Relaxed crystal structures

Y3Sc2Ge3 (P63/mcm), relaxed in revTPSS:
{"group": "P6_3/mcm", "cell": {"a": 8.294, "c": 6.05}, "sites": [["Sc", "4d", "1/3", "2/3", 0], ["Y", "6g", 0.246, 0, 0.25], ["Ge", "6g", 0.6018, 0, 0.25]]}

Lu3Y2Ge3 (P63/mcm), relaxed in r2SCAN:
{"group": "P6_3/mcm", "cell": {"a": 8.331, "c": 6.348}, "sites": [["Y", "4d", "1/3", "2/3", 0], ["Lu", "6g", 0.2398, 0, 0.25], ["Ge", "6g", 0.6089, 0, 0.25]]}

Y10Ge5Sb (Amm2), relaxed in r2SCAN:
{"group": "Amm2", "cell": {"a": 6.42, "b": 14.894, "c": 8.564}, "sites": [["Y", "8f", 0.2527, 0.3292, 0], ["Y", "2a", 0, 0, 0.2397], ["Y", "4d", 0, 0.1255, 0.8873], ["Y", "2b", 0.5, 0, 0.7591], ["Y", "4e", 0.5, 0.1217, 0.1248], ["Sb", "2a", 0, 0, 0.6104], ["Ge", "4d", 0, 0.3037, 0.6998], ["Ge", "2b", 0.5, 0, 0.3937], ["Ge", "4e", 0.5, 0.3052, 0.3055]]}

Y10AlGe5 (Amm2), relaxed in r2SCAN:
{"group": "Amm2", "cell": {"a": 6.493, "b": 14.805, "c": 8.524}, "sites": [["Y", "8f", 0.2498, 0.332, 0], ["Y", "2a", 0, 0, 0.2375], ["Y", "4d", 0, 0.1219, 0.8788], ["Y", "2b", 0.5, 0, 0.7591], ["Y", "4e", 0.5, 0.1213, 0.1228], ["Al", "2a", 0, 0, 0.6], ["Ge", "4d", 0, 0.3031, 0.6968], ["Ge", "2b", 0.5, 0, 0.3968], ["Ge", "4e", 0.5, 0.3032, 0.304]]}

Sc10Ge6N (P-31m), relaxed in r2SCAN:
{"group": "P-31m", "cell": {"a": 7.903, "c": 5.894}, "sites": [["Sc", "2c", "1/3", "2/3", 0], ["Sc", "2d", "1/3", "2/3", 0.5], ["Sc", "6k", 0.2291, 0, 0.2316], ["Ge", "6k", 0.6009, 0, 0.2502], ["N", "1a", 0, 0, 0]]}

Lu2Y2ScGe3 (R-3m), relaxed in r2SCAN:
{"group": "R-3m", "cell": {"a": 14.356, "c": 18.734}, "sites": [["Lu", "18f", 0.3277, 0, 0], ["Lu", "18g", 0.3335, 0, 0.5], ["Sc", "18h", 0.0788, 0.9212, 0.0816], ["Y", "18h", 0.0815, 0.9185, 0.4154], ["Y", "18h", 0.082, 0.918, 0.7526], ["Ge", "18h", 0.8728, 0.1272, 0.0839], ["Ge", "18h", 0.8658, 0.1342, 0.4166], ["Ge", "18h", 0.8679, 0.1321, 0.7487]]}

YTiGe (I4/mmm), relaxed in r2SCAN:
{"group": "I4/mmm", "cell": {"a": 4.057, "c": 15.437}, "sites": [["Y", "4e", 0, 0, 0.3255], ["Ti", "4c", 0, 0.5, 0], ["Ge", "4e", 0, 0, 0.122]]}

Y2Ti2Ge2N (I4/mmm), relaxed in r2SCAN:
{"group": "I4/mmm", "cell": {"a": 4.105, "c": 15.129}, "sites": [["Y", "4e", 0, 0, 0.3331], ["Ti", "4c", 0, 0.5, 0], ["Ge", "4e", 0, 0, 0.1274], ["N", "2b", 0, 0, 0.5]]}

Y2ScTiGe2 (P42/mmc), relaxed in r2SCAN:
{"group": "P4_2/mmc", "cell": {"a": 4.157, "c": 15.483}, "sites": [["Ti", "2a", 0, 0, 0], ["Sc", "2b", 0.5, 0.5, 0], ["Y", "4i", 0, 0.5, 0.3252], ["Ge", "4i", 0, 0.5, 0.1266]]}

Y2ScTiGe2 (Cmcm), relaxed in r2SCAN:
{"group": "Cmcm", "cell": {"a": 15.5, "b": 5.847, "c": 5.893}, "sites": [["Ti", "4a", 0, 0, 0], ["Sc", "4b", 0, 0.5, 0], ["Y", "8g", 0.3246, 0.2561, 0.25], ["Ge", "8g", 0.1257, 0.2481, 0.25]]}

Y2ScTiGe2 (Pccm), relaxed in r2SCAN:
{"group": "Pccm", "cell": {"a": 7.76, "b": 5.838, "c": 5.869}, "sites": [["Ti", "2e", 0, 0, 0.25], ["Sc", "2g", 0, 0.5, 0.25], ["Y", "4q", 0.6501, 0.2472, 0], ["Ge", "4q", 0.2491, 0.2433, 0]]}

Y2ScTiGe2 (Cm), relaxed in r2SCAN:
{"group": "Cm", "cell": {"a": 16.093, "b": 4.153, "c": 8.257, "beta": 104.91}, "sites": [["Y", "2a", 0, 0, 0], ["Y", "2a", 0.0021, 0, 0.4999], ["Y", "2a", 0.352, 0, 0.6743], ["Y", "2a", 0.3548, 0, 0.1786], ["Sc", "2a", 0.177, 0, 0.8551], ["Sc", "2a", 0.6771, 0, 0.5755], ["Ti", "2a", 0.1774, 0, 0.3184], ["Ti", "2a", 0.6776, 0, 0.105], ["Ge", "2a", 0.5518, 0, 0.2708], ["Ge", "2a", 0.552, 0, 0.7796], ["Ge", "2a", 0.8011, 0, 0.9042], ["Ge", "2a", 0.8036, 0, 0.398]]}
